Relaxed point defects in KScO2 (P63/mmc)

Each is one defect in a periodic cell, named by the atoms that it adds and removes. Nearby atoms may have rearranged, and its site needn't be the most stable one. Unless it was free, the lattice is the bulk crystal's, which may come from another functional.

Sc in place of one O atom (K18O35Sc19, charge +5), relaxed in r2SCAN:
72
Lattice="9.6323 0 0 4.8161 8.3418 0 0 0 12.2097" pbc="T T T"
Sc 9.616 0.007 0.041
Sc 4.809 2.809 0.024
Sc 8.009 2.811 0.028
Sc 6.42 5.567 0.025
Sc 9.626 5.577 0.02
Sc 11.232 2.823 0.076
Sc 8.044 8.335 0.094
O 1.583 0.938 1.133
O 4.798 0.917 1.127
O 8.008 0.951 1.089
O 3.183 3.737 1.131
O 6.425 3.737 1.093
O 9.632 3.741 1.114
O 4.81 6.503 1.096
O 8.044 6.499 1.132
O 11.215 6.498 1.068
K 12.759 7.396 2.732
K 6.287 1.933 2.909
K 9.582 1.936 2.923
K 4.818 4.623 2.935
K 3.181 1.835 2.971
K 8.012 4.651 2.992
K 11.227 4.711 2.969
K 6.47 7.391 2.976
K 9.688 7.432 3.03
O 7.714 1.173 4.812
O 3.247 3.674 4.99
O 6.367 3.743 5.037
O 4.902 6.259 4.959
O 9.626 3.683 5.086
O 8.094 6.474 5.087
O 4.708 0.976 5.157
O 11.773 6.817 5.184
Sc 13.757 8.054 5.189
O 1.054 0.844 5.325
Sc 1.689 2.924 5.898
Sc 7.872 2.868 5.951
Sc 4.89 2.846 6.1
Sc 3.297 5.402 6.074
Sc 6.441 5.548 6.135
Sc 8.185 8.182 6.147
Sc 6.331 0.172 6.156
Sc 9.6 5.484 6.217
O 11.289 4.598 7.094
O 13.432 8.196 7.145
O 6.406 1.959 7.187
O 4.817 4.622 7.199
O 8.091 4.565 7.177
O 9.719 7.407 7.185
Sc 0.892 0.486 7.273
O 2.619 1.679 7.278
O 6.661 7.232 7.367
K 3.205 3.685 9.241
K 4.774 0.964 9.269
K 9.656 3.736 9.305
K 6.426 3.762 9.253
K 4.811 6.444 9.307
K 8.111 6.437 9.323
K 11.281 6.506 9.252
K 7.9 1.02 9.381
K 1.733 0.941 9.689
O 9.619 1.878 11.14
O 4.8 4.64 11.146
O 8.031 4.636 11.149
O 11.236 4.642 11.122
O 9.627 7.446 11.134
O 12.836 7.438 11.126
O 3.231 1.888 11.218
O 6.379 1.886 11.159
O 6.426 7.398 11.178
Sc 6.392 0.024 12.206
Sc 12.836 5.566 12.193

Sc in place of one O atom (K18O35Sc19, charge -1, atomic moments summing to 3.4 μB), loosely relaxed in r2SCAN:
72
Lattice="9.6323 0 0 4.8161 8.3418 0 0 0 12.2097" pbc="T T T"
Sc 1.617 2.78 0.017
Sc 4.841 2.789 0.026
Sc 8.048 2.762 0.002
Sc 6.419 5.53 0.034
Sc 9.639 5.55 0.003
Sc 4.816 8.323 0.021
Sc 11.248 8.334 0.001
Sc 8.072 8.311 0.134
O 1.625 0.914 1.118
O 4.849 0.897 1.126
O 8.014 0.906 1.095
O 3.221 3.729 1.105
O 6.446 3.688 1.111
O 9.641 3.721 1.096
O 4.796 6.47 1.111
O 8.061 6.474 1.132
O 11.227 6.495 1.069
K 3.249 1.878 3.014
K 9.578 1.865 3.013
K 4.837 4.643 3.022
K 11.237 4.694 2.99
K 6.396 7.404 3.049
K 12.804 7.405 3.027
K 6.395 1.881 3.066
K 7.977 4.654 3.053
K 9.625 7.417 3.078
O 1.628 0.95 4.859
O 7.914 0.947 4.949
O 3.279 3.771 4.89
O 9.553 3.814 4.89
O 4.779 6.429 4.931
O 4.774 0.953 4.988
O 6.352 3.753 5
O 7.979 6.519 4.987
O 11.184 6.51 4.973
Sc 11.202 2.932 5.737
Sc 14.323 8.326 5.893
Sc 3.174 0.031 6.031
Sc 6.366 0.02 6.088
Sc 4.78 2.819 6.072
Sc 7.988 2.802 6.098
Sc 6.376 5.586 6.078
Sc 9.581 5.596 6.074
Sc 12.809 5.592 6.06
O 11.192 4.635 7.09
O 12.732 7.378 7.132
O 3.099 1.87 7.153
O 6.333 1.87 7.159
O 4.772 4.662 7.188
O 7.977 4.698 7.16
O 9.572 7.441 7.194
O 6.379 7.536 7.173
Sc 0.957 1.374 7.675
K 4.903 0.968 9.128
K 3.168 3.71 9.123
K 6.43 3.702 9.131
K 8.027 6.378 9.128
K 4.787 6.537 9.109
K 11.227 6.467 9.123
K 7.931 0.854 9.179
K 9.628 3.831 9.203
K 2.151 0.586 9.623
O 6.427 1.857 11.149
O 4.83 4.623 11.135
O 11.248 4.639 11.145
O 9.6 7.427 11.112
O 12.84 7.394 11.14
O 9.66 1.829 11.21
O 3.287 1.89 11.25
O 8.021 4.624 11.155
O 6.423 7.319 11.26
Sc 3.221 5.554 12.207

Sc in place of one O atom (K18O35Sc19, charge -3), loosely relaxed in r2SCAN:
72
Lattice="9.6323 0 0 4.8161 8.3418 0 0 0 12.2097" pbc="T T T"
Sc 4.838 2.782 0.045
Sc 8.05 2.758 0.016
Sc 3.22 5.549 0.009
Sc 6.426 5.527 0.049
Sc 9.644 5.546 0.021
Sc 11.252 8.331 0.016
Sc 8.067 8.316 0.14
O 1.62 0.917 1.109
O 8.029 0.905 1.11
O 3.219 3.727 1.115
O 6.45 3.69 1.141
O 9.65 3.716 1.105
O 4.799 6.47 1.115
O 11.236 6.49 1.102
O 4.857 0.902 1.154
O 8.071 6.465 1.153
K 3.231 1.885 3.04
K 9.603 1.873 3.011
K 4.815 4.633 3.042
K 11.226 4.661 3.035
K 6.405 7.38 3.034
K 12.813 7.408 3.031
K 6.399 1.874 3.077
K 7.988 4.647 3.073
K 9.625 7.424 3.102
O 1.616 0.91 4.818
O 3.241 3.76 4.936
O 9.536 3.783 4.945
O 4.785 6.431 4.918
O 4.775 0.953 5.004
O 7.938 0.961 4.954
O 6.34 3.748 4.987
O 7.986 6.515 5.007
O 11.19 6.516 4.987
Sc 11.168 2.866 5.871
Sc 14.35 8.325 5.893
Sc 3.128 0.048 6.063
Sc 6.366 0.035 6.109
Sc 4.742 2.821 6.088
Sc 7.945 2.836 6.093
Sc 6.355 5.602 6.092
Sc 9.577 5.593 6.109
Sc 12.79 5.583 6.082
O 3.054 1.863 7.205
O 6.337 1.888 7.186
O 4.758 4.676 7.211
O 7.946 4.707 7.199
O 11.185 4.702 7.166
O 12.767 7.43 7.153
O 9.561 7.461 7.228
O 6.338 7.576 7.199
Sc 0.871 1.472 7.891
K 4.935 0.986 9.148
K 3.184 3.726 9.144
K 6.415 3.714 9.149
K 4.8 6.528 9.135
K 11.236 6.491 9.137
K 7.96 0.884 9.204
K 9.624 3.77 9.212
K 8.081 6.328 9.154
K 2.263 0.488 9.569
O 6.427 1.852 11.149
O 4.832 4.619 11.143
O 8.023 4.613 11.144
O 11.239 4.649 11.128
O 9.609 7.419 11.116
O 12.821 7.389 11.127
O 9.633 1.842 11.165
O 3.303 1.87 11.24
O 6.44 7.297 11.248
Sc 1.621 2.772 12.189
Sc 4.825 8.326 12.188

Sc in place of one O atom (K18O35Sc19, charge +2, atomic moments summing to 0.9 μB), loosely relaxed in r2SCAN:
72
Lattice="9.6323 0 0 4.8161 8.3418 0 0 0 12.2097" pbc="T T T"
Sc 4.815 2.798 0.016
Sc 8.008 2.791 0.007
Sc 6.406 5.552 0.017
Sc 11.225 2.826 0.077
Sc 8.05 8.329 0.094
Sc 14.403 8.329 0.079
O 1.593 0.934 1.122
O 4.816 0.923 1.111
O 8.001 0.925 1.105
O 3.193 3.735 1.111
O 6.414 3.71 1.095
O 9.622 3.731 1.105
O 4.783 6.489 1.112
O 8.03 6.489 1.111
O 11.217 6.5 1.051
K 3.203 1.872 3.003
K 6.4 1.874 3.003
K 9.605 1.869 2.999
K 4.818 4.632 2.996
K 7.997 4.641 3.001
K 11.22 4.707 2.97
K 6.402 7.41 3.003
K 9.653 7.401 2.986
K 12.769 7.398 2.97
O 3.235 3.748 4.943
O 4.779 6.451 4.933
O 4.823 0.956 4.966
O 7.971 0.956 4.959
O 6.402 3.716 5.003
O 9.571 3.746 4.954
O 8.001 6.466 4.965
O 11.203 6.507 5.007
O 1.588 0.939 5.168
Sc 11.206 3.041 5.82
Sc 14.216 8.228 5.83
Sc 8.181 8.253 5.863
Sc 6.389 0.009 6.089
Sc 4.83 2.824 6.088
Sc 7.935 2.832 6.057
Sc 6.393 5.532 6.091
Sc 9.606 5.59 6.089
Sc 12.816 5.575 6.077
O 6.415 1.87 7.149
O 8.002 4.636 7.147
O 4.79 4.652 7.144
O 11.209 4.66 7.113
O 9.601 7.433 7.142
O 12.811 7.426 7.117
O 3.26 1.958 7.235
O 6.335 7.337 7.212
Sc 1.605 0.948 7.383
K 4.828 0.946 9.19
K 7.989 0.93 9.199
K 6.397 3.717 9.18
K 9.61 3.742 9.196
K 3.189 3.759 9.192
K 4.766 6.483 9.19
K 8.009 6.469 9.186
K 11.214 6.505 9.168
K 1.656 0.892 9.79
O 6.408 1.867 11.133
O 4.804 4.64 11.135
O 8.007 4.638 11.132
O 11.222 4.635 11.126
O 9.599 7.433 11.12
O 12.835 7.428 11.126
O 3.239 1.89 11.211
O 9.601 1.87 11.195
O 6.403 7.369 11.214
Sc 6.407 0.01 12.197
Sc 9.616 5.568 12.196
Sc 12.829 5.569 12.201

Sc in place of one O atom (K18O35Sc19, charge +4, atomic moments summing to 0.5 μB), loosely relaxed in r2SCAN:
72
Lattice="9.6323 0 0 4.8161 8.3418 0 0 0 12.2097" pbc="T T T"
Sc 9.626 0.012 0.036
Sc 4.812 2.805 0.024
Sc 8.017 2.809 0.025
Sc 6.424 5.566 0.029
Sc 9.631 5.576 0.022
Sc 11.234 2.82 0.073
Sc 8.045 8.341 0.091
O 1.589 0.939 1.14
O 4.805 0.923 1.129
O 8.012 0.954 1.092
O 3.19 3.732 1.129
O 6.428 3.731 1.094
O 9.636 3.744 1.117
O 4.818 6.496 1.097
O 8.047 6.5 1.13
O 11.219 6.497 1.064
K 12.763 7.392 2.714
K 6.3 1.931 2.937
K 3.167 1.84 3.012
K 9.587 1.956 2.952
K 4.815 4.589 2.951
K 8.003 4.654 3.018
K 11.24 4.711 3
K 6.478 7.391 2.99
K 9.688 7.431 3.048
O 7.734 1.18 4.842
O 4.9 6.229 4.911
O 3.22 3.676 5.038
O 4.725 0.97 5.135
O 6.381 3.737 5.065
O 9.627 3.745 5.065
O 8.077 6.503 5.081
O 11.72 6.792 5.11
Sc 13.743 8.009 5.144
O 1.034 0.817 5.286
Sc 7.925 2.872 6.025
Sc 11.261 2.949 5.999
Sc 6.336 0.164 6.142
Sc 4.887 2.844 6.1
Sc 3.289 5.431 6.095
Sc 6.444 5.566 6.146
Sc 9.594 5.528 6.197
Sc 8.166 8.22 6.183
O 11.286 4.672 7.131
O 13.382 7.944 7.091
Sc 0.787 0.512 7.222
O 2.697 1.646 7.232
O 6.403 1.932 7.21
O 4.814 4.626 7.212
O 8.079 4.628 7.18
O 9.725 7.426 7.197
O 6.652 7.257 7.391
K 3.198 3.679 9.227
K 6.439 3.758 9.238
K 11.293 6.516 9.236
K 4.778 0.964 9.252
K 7.933 1.005 9.332
K 9.649 3.754 9.277
K 4.824 6.44 9.291
K 8.116 6.445 9.312
K 1.729 0.948 9.631
O 4.805 4.635 11.144
O 11.244 4.643 11.127
O 9.632 7.448 11.138
O 12.845 7.437 11.13
O 3.231 1.884 11.214
O 6.392 1.881 11.151
O 9.628 1.875 11.157
O 8.03 4.64 11.158
O 6.43 7.406 11.182
Sc 6.399 0.026 12.2
Sc 12.841 5.561 12.19

Sc in place of one O atom (K18O35Sc19, charge -2, atomic moments summing to 1 μB), loosely relaxed in r2SCAN:
72
Lattice="9.6323 0 0 4.8161 8.3418 0 0 0 12.2097" pbc="T T T"
Sc 4.833 2.779 0.02
Sc 8.033 2.757 0.001
Sc 6.414 5.524 0.036
Sc 3.215 5.552 0
Sc 9.635 5.551 0.009
Sc 4.808 8.316 0.01
Sc 11.24 8.325 0.004
Sc 8.064 8.31 0.122
O 1.61 0.928 1.1
O 4.847 0.905 1.135
O 8.015 0.912 1.093
O 3.216 3.726 1.096
O 6.433 3.684 1.117
O 9.635 3.711 1.083
O 4.784 6.475 1.115
O 8.058 6.478 1.136
O 11.225 6.497 1.092
K 3.257 1.887 2.992
K 9.588 1.853 2.994
K 4.831 4.651 3.026
K 7.985 4.653 3.046
K 11.23 4.681 2.984
K 6.39 7.397 3.036
K 12.816 7.415 3.042
K 6.411 1.878 3.065
K 9.621 7.425 3.074
O 1.669 0.926 4.786
O 3.283 3.776 4.882
O 9.546 3.8 4.894
O 7.935 0.949 4.981
O 4.788 0.96 4.985
O 6.364 3.755 5.001
O 4.786 6.45 4.956
O 7.983 6.518 4.993
O 11.189 6.506 4.975
Sc 11.202 2.879 5.706
Sc 3.157 0.044 6.021
Sc 9.538 0.013 5.97
Sc 6.374 0.018 6.096
Sc 4.778 2.822 6.066
Sc 7.998 2.8 6.122
Sc 6.376 5.59 6.072
Sc 9.586 5.583 6.077
Sc 12.806 5.588 6.062
O 3.101 1.876 7.146
O 11.192 4.598 7.104
O 6.329 1.867 7.165
O 4.78 4.666 7.187
O 7.973 4.713 7.164
O 9.582 7.43 7.185
O 12.725 7.367 7.151
O 6.386 7.602 7.186
Sc 0.989 1.617 7.792
K 4.897 0.96 9.121
K 3.207 3.725 9.143
K 6.425 3.693 9.134
K 8.042 6.364 9.127
K 4.794 6.542 9.117
K 11.232 6.459 9.13
K 7.918 0.835 9.203
K 9.6 3.854 9.251
K 2.133 0.526 9.597
O 6.414 1.84 11.132
O 4.825 4.613 11.123
O 8.01 4.613 11.145
O 11.243 4.636 11.133
O 9.602 7.408 11.097
O 12.829 7.378 11.123
O 9.636 1.813 11.15
O 3.285 1.864 11.222
O 6.412 7.299 11.245
Sc 1.614 2.77 12.194

Sc in place of one K atom (K17O36Sc19, charge +2), loosely relaxed in r2SCAN:
72
Lattice="9.6323 0 0 4.8161 8.3418 0 0 0 12.2097" pbc="T T T"
Sc 4.847 2.783 0.023
Sc 8.04 2.772 0.027
Sc 3.247 5.542 0.016
Sc 6.435 5.534 0.024
Sc 9.657 5.607 0.014
Sc 8.056 8.325 0.039
Sc 11.213 8.301 0.021
O 4.84 0.901 1.085
O 3.241 3.702 1.072
O 6.439 3.699 1.089
O 4.839 6.467 1.071
O 8.064 6.479 1.085
O 11.248 6.482 1.087
O 1.519 0.975 1.285
O 8.293 0.995 1.386
O 9.706 3.427 1.394
Sc 9.787 1.752 2.592
K 3.335 1.88 3.083
K 6.385 1.874 3.094
K 4.817 4.634 3.072
K 7.992 4.65 3.095
K 11.285 4.684 3.1
K 6.462 7.295 3.086
K 12.823 7.347 3.1
K 9.64 7.409 3.1
O 1.156 1.191 4.413
O 4.788 0.916 5.05
O 7.939 0.954 4.957
O 3.204 3.728 5.01
O 6.378 3.731 5.029
O 9.567 3.77 4.96
O 4.795 6.483 5.011
O 8.025 6.515 5.051
O 11.214 6.501 5.062
Sc 9.566 0.043 5.977
Sc 11.169 2.82 5.982
Sc 6.431 0.025 6.102
Sc 4.783 2.798 6.115
Sc 7.985 2.805 6.067
Sc 9.615 5.537 6.106
Sc 6.391 5.579 6.115
Sc 12.83 5.568 6.11
Sc 8.128 8.283 6.189
O 3.12 1.836 7.096
O 9.631 1.855 7.083
O 6.39 7.504 7.094
O 6.401 1.87 7.201
O 4.793 4.649 7.221
O 8 4.643 7.204
O 11.209 4.61 7.165
O 9.614 7.427 7.25
O 12.85 7.457 7.16
K 1.579 0.943 9.091
K 8.051 0.944 9.125
K 3.191 3.683 9.119
K 9.63 3.682 9.126
K 4.829 6.521 9.12
K 11.263 6.474 9.14
K 4.817 0.951 9.173
K 6.435 3.698 9.158
K 8.002 6.473 9.172
O 4.838 4.621 11.123
O 3.204 1.815 11.176
O 6.499 1.807 11.212
O 9.651 1.845 11.188
O 8.105 4.589 11.212
O 11.215 4.606 11.181
O 6.451 7.441 11.175
O 9.655 7.401 11.166
O 12.854 7.451 11.181
Sc 1.665 2.789 12.182
Sc 4.837 8.287 12.18

Sc in place of one K atom (K17O36Sc19, charge +1, atomic moments summing to 0.8 μB), loosely relaxed in r2SCAN:
72
Lattice="9.6323 0 0 4.8161 8.3418 0 0 0 12.2097" pbc="T T T"
Sc 1.615 2.795 0.036
Sc 4.829 2.784 0.003
Sc 8.042 2.772 0.048
Sc 6.425 5.548 0.003
Sc 3.225 5.55 0.004
Sc 9.638 5.556 0.032
Sc 4.809 8.323 0.034
Sc 8.075 8.313 0.02
Sc 11.25 8.341 0.036
O 4.832 0.916 1.09
O 3.234 3.713 1.076
O 6.412 3.712 1.083
O 4.821 6.462 1.076
O 8.044 6.48 1.091
O 11.241 6.484 1.079
O 8.115 0.981 1.221
O 9.629 3.585 1.237
O 1.476 1.002 1.344
Sc 9.868 1.728 2.892
K 3.346 1.895 3.066
K 6.416 1.876 3.064
K 4.806 4.639 3.058
K 8.003 4.631 3.064
K 11.268 4.667 3.06
K 6.449 7.279 3.064
K 9.641 7.408 3.071
K 12.825 7.372 3.059
O 1.346 1.079 4.64
O 8.008 0.964 4.938
O 9.59 3.704 4.939
O 4.812 0.922 5.032
O 3.217 3.726 5.022
O 6.394 3.724 5.028
O 4.803 6.474 5.019
O 8.029 6.495 5.031
O 11.225 6.496 5.039
Sc 9.598 0.019 6.015
Sc 11.205 2.8 6.016
Sc 6.44 0.015 6.085
Sc 4.8 2.793 6.113
Sc 8.009 2.789 6.072
Sc 9.63 5.541 6.085
Sc 6.401 5.571 6.111
Sc 12.835 5.569 6.107
Sc 8.097 8.302 6.13
O 3.153 1.83 7.117
O 9.639 1.851 7.114
O 6.412 7.48 7.117
O 6.416 1.856 7.181
O 4.803 4.643 7.214
O 8.023 4.638 7.178
O 11.211 4.617 7.162
O 9.61 7.43 7.197
O 12.846 7.449 7.164
K 1.587 0.939 9.134
K 8.045 0.941 9.146
K 3.186 3.684 9.145
K 9.629 3.687 9.147
K 4.827 6.523 9.143
K 4.811 0.943 9.17
K 6.436 3.698 9.159
K 8.007 6.482 9.167
K 11.243 6.487 9.155
O 4.822 4.631 11.106
O 3.181 1.82 11.185
O 6.448 1.832 11.161
O 9.653 1.841 11.177
O 8.059 4.621 11.161
O 11.213 4.612 11.162
O 9.632 7.411 11.158
O 12.85 7.444 11.161
O 6.435 7.455 11.183

One K vacancy (K37O76Sc38, charge -1), relaxed in r2SCAN:
151
Lattice="-3.2108 -5.5612 12.2097 -11.2376 -8.3418 0 1.6054 -13.903 0" pbc="T T T"
Sc -9.632 -22.228 0.009
Sc -8.041 -19.474 0.009
Sc -6.43 -16.689 0.004
Sc -3.213 -16.681 0.006
Sc -8.031 -13.905 0.006
Sc -4.815 -13.904 0.007
Sc -9.634 -11.113 0.002
Sc -6.421 -11.12 0.006
Sc -3.202 -11.125 0.003
Sc 0.015 -11.13 0.009
Sc -4.816 -8.342 0.005
Sc -1.597 -8.347 0.003
Sc -6.43 -5.565 0.004
Sc -3.211 -5.56 0.008
Sc 0 -5.561 0.004
Sc -1.606 -2.77 0.002
O -9.632 -18.522 1.023
O -0.013 -12.984 1.023
O -9.618 -7.423 1.023
O -6.425 -18.539 1.081
O -8.031 -15.765 1.087
O -4.816 -15.756 1.091
O -1.6 -15.75 1.086
O -9.635 -12.977 1.089
O -6.423 -12.976 1.092
O -3.203 -12.973 1.087
O -11.238 -10.192 1.08
O -8.033 -10.189 1.086
O -4.817 -10.194 1.089
O -1.602 -10.197 1.081
O -6.429 -7.413 1.086
O -3.212 -7.416 1.088
O 0.002 -7.423 1.085
O -4.816 -4.632 1.089
O -1.604 -4.635 1.088
K -6.57 -20.397 3.052
K -8.103 -17.737 3.051
K -4.835 -17.621 3.053
K -9.634 -14.851 3.052
K -6.436 -14.849 3.052
K -3.189 -14.82 3.052
K 0.07 -14.7 3.052
K -4.792 -12.052 3.053
K -1.456 -12.052 3.053
K -11.237 -12.027 3.052
K -8.038 -12.028 3.052
K 0.08 -9.392 3.052
K -6.438 -9.257 3.052
K -3.193 -9.281 3.053
K -9.7 -9.139 3.051
K -4.839 -6.486 3.052
K -1.593 -6.511 3.052
K -3.196 -3.687 3.053
O -6.425 -18.539 5.024
O -3.211 -18.534 5.017
O -11.235 -15.766 5.019
O -8.029 -15.765 5.018
O -4.814 -15.755 5.015
O -1.599 -15.749 5.019
O -9.633 -12.979 5.015
O -6.422 -12.976 5.014
O -3.203 -12.973 5.018
O -11.237 -10.192 5.023
O -8.033 -10.19 5.018
O -4.818 -10.194 5.016
O -1.602 -10.196 5.024
O -6.431 -7.413 5.019
O -3.214 -7.416 5.017
O -1.603 -4.636 5.016
O -11.251 -21.325 5.082
O -8.014 -21.325 5.08
O -9.632 -18.522 5.08
Sc -9.632 -22.228 6.095
Sc -11.223 -19.472 6.096
Sc -8.041 -19.473 6.095
Sc -4.825 -19.467 6.102
Sc -9.632 -16.692 6.116
Sc -6.428 -16.689 6.101
Sc -3.21 -16.68 6.1
Sc 0.001 -16.675 6.102
Sc -11.237 -13.905 6.099
Sc -8.029 -13.906 6.098
Sc -4.813 -13.903 6.098
Sc -1.599 -13.898 6.116
Sc -9.634 -11.115 6.101
Sc -6.423 -11.12 6.099
Sc -3.203 -11.125 6.102
Sc -8.035 -8.338 6.115
Sc -4.819 -8.342 6.1
Sc -1.599 -8.347 6.102
Sc -3.212 -5.561 6.098
O -11.24 -23.183 7.205
O -9.632 -20.39 7.21
O -6.411 -20.387 7.205
O -11.247 -17.603 7.206
O -8.017 -17.602 7.206
O -4.814 -17.608 7.185
O -1.607 -17.611 7.185
O -9.631 -14.822 7.193
O -6.422 -14.826 7.183
O -3.218 -14.832 7.192
O -11.237 -12.053 7.184
O -8.023 -12.051 7.184
O -4.819 -12.05 7.184
O -1.618 -12.044 7.205
O -9.629 -9.282 7.205
O -6.416 -9.274 7.194
O -3.214 -9.267 7.186
O -4.815 -6.488 7.185
O -1.606 -6.487 7.185
K -9.632 -24.099 9.157
K -11.241 -21.314 9.158
K -8.032 -21.318 9.162
K -12.845 -18.533 9.158
K -9.633 -18.535 9.162
K -6.424 -18.538 9.155
K -3.211 -18.539 9.153
K -11.234 -15.756 9.157
K -8.021 -15.754 9.16
K -4.819 -15.758 9.155
K -1.608 -15.759 9.156
K -12.838 -12.976 9.152
K -9.625 -12.973 9.153
K -6.42 -12.976 9.157
K -3.218 -12.974 9.156
K -8.028 -10.197 9.162
K -4.817 -10.195 9.158
K -6.424 -7.417 9.158
K -3.21 -7.416 9.155
O -11.228 -23.163 11.11
O -8.025 -23.17 11.13
O -12.843 -20.382 11.122
O -9.633 -20.387 11.132
O -6.43 -20.394 11.123
O -11.235 -17.611 11.132
O -8.03 -17.611 11.132
O -4.828 -17.606 11.109
O -1.605 -17.611 11.103
O -12.84 -14.842 11.108
O -9.624 -14.833 11.121
O -6.423 -14.827 11.128
O -3.22 -14.821 11.108
O -11.224 -12.046 11.108
O -8.024 -12.05 11.128
O -4.818 -12.047 11.128
O -6.424 -9.27 11.129
O -3.213 -9.271 11.128
O -4.819 -6.499 11.108
Sc -12.843 -22.252 12.198
Sc -4.811 -19.459 12.199
Sc -11.243 -13.899 12.198
